Relaxed structures: amorphous SiO2/HfO2 with an oxide layer of 75% Ge and 25% Ag

Each slab has the added oxide between SiO2 below and HfO2 above. Learned potentials melted, quenched and relaxed it. DFT then relaxed only its middle, for up to 12 steps.

A slab (Ag2Ge6Hf24O109Si24), relaxed in r2SCAN:
165
Lattice="10.5 0 0 0 10.5 0 0 0 29" pbc="T T F"
O 0.84 8.941 5.284
O 9.098 7.178 5.527
O 3.725 9.862 5.547
O 5.346 7.885 5.603
O 6.382 10.398 5.738
O 8.989 4.465 5.789
O 1.665 0.791 5.851
O 8.192 1.866 5.944
O 2.261 3.598 6.016
O 4.191 5.452 5.98
O 6.791 5.821 6.004
Si 2.143 9.735 5.988
Si 9.937 8.491 6.063
Si 5.168 9.394 6.171
O 8.937 9.77 6.153
Si 8.383 5.905 6.273
Si 5.375 6.476 6.402
Si 7.77 0.373 6.452
Si 1.586 2.216 6.613
Si 9.028 3.075 6.641
O 0.037 2.566 6.819
Si 2.922 4.879 6.807
O 1.899 6.135 7.046
O 2.336 8.826 7.35
O 10.449 7.977 7.518
Si 1.474 7.513 7.826
O 5.347 9.317 7.8
O 8.534 5.994 7.898
O 7.542 0.557 8.047
O 2.355 1.893 8
O 5.153 6.781 7.999
O 8.458 3.424 8.139
O 3.437 4.273 8.238
Si 5.214 8.133 8.914
Si 8.52 4.809 9.009
Si 2.932 2.97 9.053
O 1.436 7.192 9.392
Si 8.11 0.754 9.547
O 9.747 0.642 9.636
O 4.091 2.208 9.896
O 9.845 4.841 9.941
O 7.236 5.017 9.939
O 3.91 8.426 9.893
O 6.354 7.815 10.02
O 1.764 3.395 10.076
O 9.372 8.124 10.233
O 7.62 2.027 10.437
O 7.522 10.015 10.407
Si 0.463 7.839 10.505
O 1.043 9.383 10.646
Si 0.096 0.182 10.971
Si 8.515 9.066 11.254
O 3.379 0.053 11.384
Si 4.006 1.543 11.391
Si 3.685 8.969 11.437
Si 7.094 5.033 11.541
Si 10.148 5.19 11.505
O 0.766 1.462 11.625
Si 1.521 2.892 11.597
O 0.361 6.637 11.604
Si 6.243 7.73 11.656
Si 6.877 2.171 11.885
O 5.494 1.347 11.952
O 6.377 3.699 11.993
O 6.094 6.18 12.044
O 9.541 10.043 12.044
O 2.987 2.533 12.22
O 0.561 4.045 12.217
O 8.628 5.182 12.173
O 5.098 8.695 12.201
O 7.66 8.197 12.284
O 2.619 8.181 12.39
O 7.857 1.918 13.145
Ge 2.587 7.362 13.976
O 1.058 6.537 14.146
O 4.005 6.472 14.334
Ag 8.484 5.317 14.461
O 6.03 0.896 14.741
Ge 7.227 2.182 14.799
O 6.576 3.817 14.823
O 3.432 3.908 14.799
O 6.51 6.58 15.048
Hf 5.02 5.002 15.372
O 2.205 8.439 15.439
O 3.446 1.065 15.844
O 4.732 9.08 15.833
Ag 1.192 0.167 15.929
O 8.529 1.919 15.923
Hf 0.423 7.165 15.943
Ge 5.066 0.349 16.081
Ge 3.236 2.824 16.142
Ge 5.916 7.758 16.123
O 9.258 6.239 16.237
O 4.796 3.345 16.863
O 1.789 3.084 17.029
O 4.77 6.635 17.038
O 7.006 8.513 17.235
O 10.079 8.579 17.158
O 1.646 6.582 17.356
Hf 3.187 8.167 17.42
O 5.891 0.754 17.52
O 10.474 1.009 17.596
Ge 8.732 1.823 17.706
Hf 8.553 7.169 17.96
O 7.256 2.908 18.212
O 7.067 5.788 18.242
O 1.943 9.528 18.238
O 4.429 9.379 18.513
O 8.36 0.392 18.696
O 9.636 3.083 18.651
O 3.259 1.693 18.918
Hf 1.199 2.529 18.854
Hf 5.19 2.705 18.856
Hf 10.236 9.733 18.865
O 3.993 4.408 19.026
O 9.598 5.813 18.992
Hf 6.63 9.702 19.084
Hf 5.116 6.041 19.216
O 3.294 7.063 19.166
Hf 8.15 4.396 19.332
O 8.569 8.607 19.321
Hf 1.42 6.208 19.386
Hf 3.116 10.369 19.66
O 0.975 0.726 19.906
O 5.658 0.854 19.941
O 1.094 4.282 19.852
O 5.981 7.865 19.884
O 0.666 7.968 19.893
O 6.176 4.305 19.969
O 2.163 2.638 21.53
O 7.412 2.65 21.521
O 2.165 6.144 21.528
O 7.415 6.136 21.521
O 2.162 9.641 21.529
O 7.41 9.637 21.52
O 4.886 2.643 21.716
O 10.138 2.643 21.715
O 4.889 6.141 21.714
O 10.141 6.144 21.72
O 4.884 9.643 21.717
O 10.136 9.643 21.715
Hf 0.755 0.892 22.011
Hf 6.001 0.892 22.004
Hf 0.758 4.392 22.012
Hf 6.009 4.392 22.007
Hf 0.757 7.893 22.013
Hf 6.004 7.892 22.003
Hf 3.423 2.64 23.111
Hf 8.67 2.642 23.105
Hf 3.425 6.14 23.11
Hf 8.67 6.139 23.107
Hf 3.42 9.64 23.112
Hf 8.668 9.64 23.104
O 2.129 0.891 23.483
O 4.571 0.892 23.536
O 7.378 0.893 23.469
O 9.819 0.891 23.533
O 2.134 4.393 23.482
O 4.576 4.391 23.534
O 7.381 4.394 23.482
O 9.823 4.39 23.535
O 2.132 7.893 23.485
O 4.574 7.89 23.533
O 7.38 7.889 23.473
O 9.82 7.893 23.537

A slab (Ag2Ge6Hf24O109Si24), relaxed in r2SCAN:
165
Lattice="10.5 0 0 0 10.5 0 0 0 29" pbc="T T F"
O 9.739 0.756 5.302
O 1.187 9.284 5.432
O 9.006 8.667 5.63
O 8.738 3.546 5.729
O 8.251 6.157 5.714
Si 10.173 9.781 5.888
O 3.973 8.956 6.031
O 6.047 0.08 6.147
O 2.245 6.961 6.089
Si 9.345 2.083 6.213
O 5.645 2.652 6.239
O 3.972 4.904 6.238
O 6.487 8.022 6.3
Si 2.411 8.58 6.304
Si 8.047 7.609 6.427
Si 8.325 4.835 6.651
Si 5.438 9.182 6.707
O 3.032 2.526 6.757
O 0.265 2.458 6.879
Si 4.377 3.445 6.87
Si 6.451 1.424 6.951
Si 2.793 5.747 7.017
O 8.058 1.578 7.073
Si 1.647 2.975 7.511
O 1.712 4.614 7.489
O 6.914 4.845 7.498
O 10.213 9.863 7.51
O 9.506 5.06 7.763
O 2.159 9.079 7.84
O 8.411 7.379 8.036
O 3.34 6.514 8.33
O 5.422 9.258 8.35
O 4.755 3.789 8.431
O 0.404 7.352 8.433
O 5.941 1.275 8.484
Si 0.667 8.96 8.453
Si 9.608 6.411 8.662
O 1.731 2.239 8.941
Si 6.05 4.673 8.879
Si 5.582 10.494 9.406
O 9.704 2.831 9.678
O 5.458 5.928 9.698
Si 3.908 6.438 9.844
O 7.12 3.856 9.852
O 0.363 9.372 9.95
Si 0.681 2.342 10.18
O 9.448 6.11 10.198
O 4.292 0.398 10.337
O 2.869 5.433 10.548
O 6.804 10.225 10.455
Si 8.411 3.238 10.615
O 3.933 7.745 10.804
O 0.647 1.055 11.163
O 1.235 3.463 11.158
O 8.145 1.828 11.36
Si 0.711 9.939 11.404
Si 1.968 4.771 11.684
Si 7.161 0.627 11.772
O 8.93 4.229 11.802
Si 9.6 5.718 11.756
O 2.18 9.418 11.761
Si 4.397 0.632 11.966
O 0.708 5.712 12.139
Si 3.442 8.511 12.161
O 5.803 1.361 12.272
O 3.277 1.588 12.628
O 8.851 6.798 12.648
O 10.245 9.51 12.574
O 4.504 9.643 12.624
O 3.048 4.232 12.763
O 7.736 10.2 12.957
Ag 9.97 1.889 13.297
O 3.119 7.533 13.4
Si 3.058 2.859 13.614
Hf 9.084 8.399 13.78
O 1.575 2.675 14.31
O 7.984 1.781 14.485
O 9.556 4.5 14.744
O 1.817 5.388 14.674
O 7.334 8.6 14.718
Ge 7.524 0.022 14.8
O 4.113 2.954 14.836
O 4.674 5.727 14.836
Ge 3.128 6.551 14.833
O 10.272 7.389 14.998
Ge 0.172 5.731 15.184
O 9.22 10.136 15.44
O 6.638 4.048 15.73
Ge 4.962 4.228 15.704
Hf 8.393 3.2 15.786
O 6.196 0.298 15.878
Ge 1.439 2.316 16.028
O 2.29 0.84 16.222
O 10.229 2.039 16.252
Ag 6.651 7.534 16.416
O 2.921 6.997 16.504
O 0.486 5.479 16.908
Hf 9.689 0.302 17.313
O 7.901 1.844 17.366
O 1.759 3.362 17.432
O 4.361 4.302 17.378
O 8.638 4.376 17.674
O 4.616 9.448 17.748
O 0.883 9.68 17.755
Hf 2.931 0.082 17.932
Hf 6.209 0.414 17.863
O 4.459 1.54 17.95
Hf 2.606 5.479 17.859
O 8.038 9.79 17.876
Ge 9.923 5.492 18.34
O 9.339 7.115 18.583
O 6.441 7.249 18.601
O 9.901 1.729 19.001
O 1.098 6.288 19.034
Hf 8.103 2.961 19.144
O 3.705 6.499 19.063
Hf 4.776 3.13 19.212
Hf 4.726 8.098 19.257
Hf 0.892 8.288 19.276
Hf 7.952 8.377 19.282
O 2.335 1.262 19.394
O 6.444 1.795 19.398
Hf 1.132 2.726 19.353
O 2.763 9.14 19.616
O 2.858 4.037 19.681
O 6.391 4.233 19.708
O 9.953 4.296 19.734
O 9.802 9.358 19.831
O 6.289 9.562 19.788
O 1.072 3.013 21.395
O 4.597 3.014 21.398
O 8.085 3.011 21.401
O 1.087 8.264 21.393
O 4.607 8.265 21.391
O 8.097 8.263 21.396
O 1.088 0.291 21.587
O 4.592 0.293 21.584
O 8.091 0.293 21.593
O 1.089 5.539 21.593
O 4.595 5.54 21.594
O 8.091 5.542 21.599
Hf 2.839 4.433 21.878
Hf 6.342 4.428 21.887
Hf 9.836 4.427 21.884
Hf 2.841 9.682 21.871
Hf 6.343 9.678 21.875
Hf 9.838 9.678 21.877
Hf 1.084 1.765 22.978
Hf 4.589 1.763 22.979
Hf 8.087 1.764 22.986
Hf 1.093 7.016 22.979
Hf 4.598 7.019 22.979
Hf 8.095 7.018 22.986
O 2.831 3.063 23.345
O 2.848 8.316 23.343
O 2.838 0.624 23.396
O 6.334 0.618 23.402
O 9.839 0.618 23.404
O 6.336 3.061 23.364
O 9.83 3.062 23.362
O 2.844 5.877 23.402
O 6.342 5.873 23.41
O 9.846 5.871 23.408
O 6.347 8.315 23.354
O 9.843 8.314 23.356

A slab (Ag2Ge6Hf24O109Si24), relaxed in r2SCAN:
165
Lattice="10.5 0 0 0 10.5 0 0 0 29" pbc="T T F"
O 8.508 2.124 5.492
O 2.84 7.321 5.542
O 8 7.351 5.503
O 0.157 7.94 5.46
O 0.565 1.267 5.646
O 5.884 2.443 5.732
O 5.411 6.386 5.707
O 2.162 9.77 5.656
O 3.276 1.653 5.863
O 7.429 4.682 5.86
O 9.048 9.944 5.858
Si 1.643 8.293 6.039
Si 9.534 1 6.125
Si 9.2 8.319 6.109
Si 7.337 3.072 6.166
Si 6.974 6.236 6.178
Si 1.981 0.748 6.272
Si 3.934 6.487 6.401
O 3.195 5.057 6.626
Si 4.66 1.943 6.681
O 4.979 0.571 7.497
O 1.437 8.235 7.636
O 9.583 1.3 7.728
O 9.196 7.953 7.712
O 7.467 2.858 7.774
O 4.41 3.12 7.771
O 7.012 6.582 7.78
O 4.149 7.168 7.843
O 1.915 0.639 7.917
Si 3.121 4.091 7.914
O 1.792 3.168 8.046
O 7.395 0.229 8.344
Si 8.22 1.629 8.532
Si 8.152 7.243 8.74
Si 5.835 0.018 8.75
Si 1.863 1.843 9.009
O 5.524 8.983 9.084
O 3.212 4.944 9.276
Si 4.523 7.734 9.276
Si 1.62 8.325 9.271
O 8.666 5.934 9.566
O 3.147 8.363 9.81
O 7.886 8.382 9.824
O 0.988 9.633 9.941
O 0.606 1.655 9.988
O 3.146 1.924 9.975
O 8.435 2.183 10.001
O 5.53 0.967 10.068
O 0.952 7.098 10.129
O 5.055 6.491 10.209
O 5.125 3.651 10.487
Si 4.272 5.064 10.49
Si 4.575 2.121 10.684
Si 0.293 0.283 10.807
O 9.214 10.425 10.833
Si 8.493 5.566 11.143
Si 8.477 9 11.179
O 7.899 4.12 11.527
Si 8.363 2.575 11.554
Si 0.333 7.029 11.626
O 10.042 5.612 11.74
O 9.735 8.21 11.845
O 3.533 5.126 11.913
O 7.616 6.686 11.875
O 7.219 9.45 12.095
O 0.854 0.483 12.316
O 7.218 1.677 12.284
O 4.289 2.009 12.313
O 9.733 2.471 12.384
O 1.349 7.147 12.896
Si 7.155 0.254 13.052
Si 0.498 1.828 13.204
O 1.773 2.819 13.201
Ag 6.128 6.119 13.178
Hf 3.258 4.08 13.553
O 5.759 0.153 13.88
Ge 4.406 1.204 13.896
Ag 8.864 6.228 13.898
O 8.396 0.172 14.05
O 4.95 5.024 14.504
Ge 1.248 7.791 14.521
O 3.052 0.377 14.567
O 0.205 9.194 14.56
O 0.088 1.522 14.742
O 2.162 5.08 14.769
O 4.374 2.682 14.859
O 9.751 4.33 14.86
O 2.835 8.252 15.049
Ge 9.088 9.534 15.145
O 7.061 2.789 15.211
O 8.263 8.007 15.166
Ge 5.667 3.868 15.605
Ge 8.42 3.73 15.815
O 0.635 6.846 15.896
Ge 2.955 9.765 15.931
Hf 0.857 4.705 16.095
O 7.302 5.121 16.057
Hf 0.096 1.315 16.73
O 9.052 10.429 16.679
O 1.51 2.83 16.824
Hf 7.753 6.974 16.838
O 1.467 10.187 16.898
O 6.167 8.077 17.001
O 9.292 3.079 17.198
O 5.259 3.935 17.297
O 3.952 9.729 17.324
O 9.61 5.656 17.411
O 2.012 5.07 17.84
O 9.081 8.21 17.837
Hf 0.343 7.336 17.961
O 2.268 7.722 18.321
O 10.279 1.027 18.693
Hf 2.234 3.017 18.706
O 7.054 6.346 18.732
O 2.888 1.256 18.881
Hf 5.717 8.148 18.869
Hf 2.469 9.854 18.881
Hf 5.772 4.767 19.046
Hf 9.19 9.93 18.989
Hf 9.394 4.623 19.131
O 4.553 6.443 19.162
Hf 2.598 6.077 19.43
O 0.445 9.027 19.478
O 0.478 3.511 19.606
O 7.544 3.834 19.565
O 3.819 3.981 19.596
O 0.371 6.199 19.568
O 7.366 9.114 19.599
O 4.065 8.996 19.711
O 9.236 4.988 21.248
O 5.736 10.243 21.249
O 9.233 10.239 21.249
O 2.238 4.987 21.253
O 5.735 4.994 21.251
O 2.239 10.236 21.252
O 2.236 2.458 21.445
O 5.735 2.466 21.443
O 9.237 2.461 21.445
O 2.235 7.708 21.446
O 5.736 7.716 21.45
O 9.236 7.711 21.44
Hf 0.487 3.575 21.734
Hf 3.985 3.579 21.734
Hf 7.486 3.579 21.732
Hf 0.486 8.825 21.732
Hf 3.984 8.828 21.736
Hf 7.486 8.829 21.732
Hf 2.235 0.989 22.836
Hf 5.735 0.993 22.833
Hf 9.234 0.99 22.834
Hf 2.235 6.239 22.838
Hf 5.735 6.242 22.837
Hf 9.235 6.241 22.832
O 0.485 4.945 23.206
O 3.987 4.946 23.209
O 7.486 4.947 23.206
O 0.484 10.195 23.203
O 3.987 10.197 23.209
O 7.486 10.197 23.207
O 0.485 2.136 23.264
O 3.985 2.138 23.26
O 7.484 2.14 23.258
O 0.483 7.387 23.261
O 3.983 7.388 23.264
O 7.488 7.389 23.259

A slab (Ag2Ge6Hf24O109Si24), relaxed in r2SCAN:
165
Lattice="10.5 0 0 0 10.5 0 0 0 29" pbc="T T F"
O 2.934 7.616 5.075
O 2.021 5.082 5.229
O 2.283 10.496 5.443
O 10.009 3.853 5.594
O 4.697 5.555 5.633
O 1.854 2.555 5.849
O 7.084 4.106 5.85
Si 3.159 6.142 5.759
Si 1.091 3.98 6.027
Si 2.674 8.983 5.957
O 6.705 0.15 6.208
Si 2.622 1.268 6.427
O 4.266 1.364 6.415
Si 8.585 3.684 6.441
O 9.384 10.019 6.404
Si 6.032 5.204 6.524
O 4.204 9.258 6.535
Si 5.177 0.056 6.814
O 8.49 2.088 6.784
O 6.965 6.523 6.777
O 1.292 8.655 6.789
Si 8.154 0.487 6.935
O 9.471 7.399 7.007
Si 10.236 8.835 7.2
O 2.877 6.383 7.346
O 1.141 4.42 7.594
O 8.774 4.814 7.621
Si 8.352 6.4 7.639
O 2.164 1.002 7.987
O 5.543 4.683 7.997
Si 2.068 5.465 8.41
O 5.476 10.496 8.377
O 8.065 0.122 8.513
O 10.206 9.215 8.781
O 4.147 2.755 9.076
O 7.837 6.461 9.223
Si 2.765 1.911 9.255
Si 4.653 4.318 9.268
O 1.077 6.378 9.273
Si 6.692 0.279 9.406
O 3.21 5.007 9.424
O 1.531 2.916 9.591
O 6.718 1.878 9.846
O 9.523 2.452 10.205
O 5.567 5.04 10.395
Si 10.287 9.107 10.413
Si 7.062 5.752 10.523
O 3.007 1.004 10.575
O 6.511 9.698 10.57
Si 0.388 3.151 10.699
Si 0.751 6.221 10.844
Ge 7.907 2.666 10.871
O 10.353 7.577 11.049
O 1.087 9.917 10.953
O 7.853 4.404 11.068
O 0.137 4.708 11.057
O 9.116 9.945 11.159
Si 1.82 0.666 11.621
O 6.995 6.982 11.578
O 2.071 6.122 11.768
O 1.03 2.193 11.934
Ge 6.356 8.597 11.969
O 7.854 1.583 12.246
Si 8.511 0.116 12.51
O 4.831 8.572 12.689
O 7.47 9.507 13.105
O 2.251 0.569 13.156
Si 2.558 5.867 13.279
O 4.113 5.372 13.464
O 9.618 0.407 13.658
O 4.205 2.41 13.78
O 2.413 7.326 13.939
Hf 2.241 2.412 13.998
O 1.723 4.597 14.027
Ag 4.242 10.004 14.099
O 6.641 3.176 14.466
O 9.041 4.298 14.45
O 0.34 2.511 14.923
Si 4.782 5.478 14.946
Si 5.228 2.677 15.028
O 6.349 5.834 14.967
Si 9.901 1.132 15.08
Ge 7.533 4.496 15.301
Ag 6.818 10.392 15.337
O 0.522 6.935 15.389
Hf 0.145 4.6 15.622
Ge 2.321 7.546 15.689
O 0.436 0.086 15.807
O 2.692 1.736 15.791
O 4.616 4.059 15.853
O 3.757 6.342 15.905
O 8.62 1.529 15.953
O 3.102 9.097 15.976
Ge 9.55 7.506 16.147
O 5.33 1.572 16.215
O 8.756 5.955 16.158
O 8.623 8.933 16.299
Ge 1.552 0.968 16.837
O 7.408 4.012 17.049
O 1.575 4.893 17.063
O 9.823 4.016 17.613
O 2.107 7.394 17.566
O 0.554 2.022 17.813
Hf 8.572 2.215 17.906
Hf 3.498 5.392 17.86
O 9.954 7.256 17.895
Hf 3.539 8.987 18.013
Hf 4.931 2.528 18.089
O 9.282 0.332 18.243
O 3.042 3.36 18.18
O 4.601 7.187 18.212
O 2.095 10.494 18.179
Hf 8.561 5.536 18.307
O 7.463 7.288 18.377
Hf 8.776 8.988 18.481
O 6.785 1.738 18.661
O 5.22 4.404 18.747
O 5.188 9.719 18.853
Hf 1.089 3.801 18.986
Hf 1.024 7.257 19.401
O 0.04 9.025 19.52
Hf 0.425 0.62 19.638
O 2.401 5.579 19.57
Hf 5.935 7.823 19.581
O 10.194 5.597 19.723
O 2.802 8.549 19.826
O 4.458 1.803 19.858
O 9.489 2.239 19.851
O 7.496 9.49 19.936
O 1.716 2.143 19.988
O 7.649 4.878 19.953
Hf 5.872 0.461 20.601
O 4.957 6.224 20.744
Hf 5.831 4.247 20.767
O 7.33 7.311 21.117
O 6.676 2.487 21.238
O 1.769 0.17 21.313
O 5.296 8.862 21.314
O 9.78 0.145 21.436
O 1.404 4.026 21.438
O 1.623 7.286 21.453
Hf 2.981 2.034 21.575
Hf 8.586 1.891 21.727
O 4.029 3.852 21.727
Hf 8.619 5.714 21.692
O 9.666 7.504 21.69
Hf 2.923 5.647 21.752
Hf 3.212 9.071 21.761
O 9.275 3.81 21.932
O 4.207 0.495 21.999
O 7.279 0.307 22.096
Hf 8.282 9.014 22.098
O 6.71 5.226 22.472
Hf 5.837 7.09 22.551
O 3.841 7.237 22.813
Hf 0.588 0.244 23.026
Hf 0.412 3.859 23.132
O 1.8 2.075 23.238
Hf 0.526 7.397 23.151
O 9.796 1.894 23.419
O 1.881 9.122 23.391
O 1.792 5.501 23.461
O 9.816 5.684 23.473
O 7.112 8.217 23.503
O 9.854 9.154 23.576

A slab (Ag2Ge6Hf24O109Si24), relaxed in r2SCAN:
165
Lattice="10.5 0 0 0 10.5 0 0 0 29" pbc="T T F"
O 0.076 7.246 5.126
O 2.615 6.814 5.301
O 3.907 4.44 5.706
O 7.717 6.801 5.655
O 5.443 2.107 5.792
O 6.523 4.466 5.843
O 1.752 9.341 5.767
O 5.176 6.732 5.944
Si 1.427 7.761 5.877
O 3.986 0.092 5.952
Si 3.738 6.014 6.134
Si 9.23 7.217 6.055
O 6.92 10.473 6.138
O 9.103 8.836 6.24
Si 5.208 3.607 6.269
Si 6.545 5.991 6.411
Si 5.449 0.635 6.472
Si 2.524 10.424 6.699
O 1.488 1.186 6.925
Si 8.323 10.082 6.908
O 9.348 0.839 7.11
O 10.342 3.313 7.139
O 9.539 5.99 7.099
O 1.266 7.563 7.494
Si 0.108 1.765 7.62
O 3.376 6.123 7.719
O 5.057 3.62 7.886
Si 10.142 4.735 7.92
O 5.37 0.556 8.091
O 6.45 5.825 8.062
O 2.964 9.984 8.218
O 7.96 9.428 8.335
O 1.083 5.178 8.53
Si 2.001 6.512 8.49
Si 5.653 4.68 8.949
Si 4.172 0.146 9.097
O 0.785 2.108 9.114
O 9.106 4.479 9.079
O 2.328 7.211 9.845
O 3.307 1.34 9.854
O 4.413 5.129 9.897
Si 8.412 9.528 9.892
O 9.52 0.244 10.032
O 6.753 4.026 9.979
Si 1.936 2.108 10.318
O 8.885 8.014 10.269
O 4.462 9.561 10.294
Si 8.313 4.187 10.421
O 7.232 9.971 10.925
O 8.952 2.81 11.02
O 2.657 3.461 10.96
Si 9.745 1.375 11.231
Si 3.667 4.71 11.274
O 8.508 5.523 11.358
Si 1.871 7.074 11.374
O 0.863 1.578 11.477
O 0.32 6.814 11.5
Si 9.224 6.988 11.497
Si 3.972 8.989 11.747
O 2.424 8.47 11.945
O 2.67 5.805 11.968
O 4.91 7.683 12.12
Si 7.417 0.116 12.416
O 4.924 4.832 12.366
O 8.95 0.696 12.486
O 6.301 1.268 12.666
O 4.025 10.169 12.829
O 8.884 7.746 12.858
Ge 5.131 6.353 13.235
O 7.1 9.542 13.578
O 4.727 2.804 14.092
O 6.623 6.701 14.087
Si 5.829 1.595 14.203
Ge 7.814 8.072 14.184
Si 3.813 10.095 14.444
O 4.157 5.783 14.726
O 3.85 8.477 14.786
O 7.219 1.881 14.943
O 9.845 6.073 14.869
O 2.54 0.386 14.963
O 5.134 0.358 15.006
Ag 0.328 4.057 15.22
Ge 4.145 3.897 15.334
O 9.97 0.986 15.433
O 0.791 8.852 15.498
Ag 7.83 5.401 15.753
Ge 3.408 7.127 15.809
Ge 0.239 7.225 15.797
O 8.431 8.373 15.752
O 2.558 3.527 15.933
O 1.846 6.419 15.917
Ge 8.463 1.554 16.09
Hf 1.06 0.195 16.259
O 5.495 3.914 16.392
O 8.826 3.2 16.525
O 4.185 7.411 17.314
O 7.925 0.496 17.423
O 10.148 7.272 17.469
O 1.21 1.803 17.848
Hf 8.864 8.848 17.815
O 3.54 10.161 17.827
O 3.563 5.025 17.872
O 0.067 9.955 17.893
Hf 1.949 3.774 17.982
O 0.156 4.751 18.044
O 7.192 5.394 17.961
O 6.931 8.332 18.054
Hf 5.078 8.958 18.282
O 5.452 1.64 18.364
Hf 5.257 3.705 18.381
Hf 8.727 3.99 18.389
O 3.413 2.85 19.054
O 7.05 3.168 19.209
O 9.247 2.252 19.276
O 1.871 7.458 19.275
Hf 0.112 0.792 19.395
Hf 3.67 0.913 19.366
Hf 7.242 1.197 19.36
Hf 3.482 6.338 19.425
Hf 0.183 6.429 19.368
Hf 7.079 6.658 19.484
O 8.909 7.646 19.493
O 5.123 7.6 19.704
O 8.799 10.273 19.826
O 1.861 4.954 19.89
O 5.323 5.08 19.92
O 5.42 10.281 19.895
O 1.899 0.089 19.999
O 8.884 5.213 19.983
O 0.123 1.032 21.575
O 3.614 1.031 21.575
O 7.12 1.027 21.573
O 0.127 6.279 21.556
O 3.61 6.279 21.557
O 7.12 6.273 21.554
O 0.122 3.749 21.768
O 7.121 3.745 21.759
O 3.622 3.75 21.768
O 0.124 9.004 21.758
O 3.62 9.004 21.758
O 7.122 9 21.751
Hf 1.871 4.867 22.047
Hf 5.372 4.861 22.042
Hf 8.872 4.861 22.042
Hf 1.872 10.123 22.055
Hf 5.372 10.117 22.05
Hf 8.873 10.117 22.051
Hf 0.123 7.527 23.142
Hf 3.62 7.528 23.143
Hf 7.122 7.526 23.137
Hf 0.121 2.28 23.162
Hf 3.621 2.28 23.162
Hf 7.121 2.278 23.158
O 1.871 0.984 23.538
O 5.372 0.982 23.528
O 8.871 0.98 23.53
O 1.87 6.234 23.521
O 5.37 6.233 23.508
O 8.873 6.23 23.51
O 1.871 3.429 23.581
O 5.375 3.426 23.58
O 8.868 3.425 23.579
O 1.872 8.677 23.574
O 5.374 8.673 23.57
O 8.87 8.67 23.568
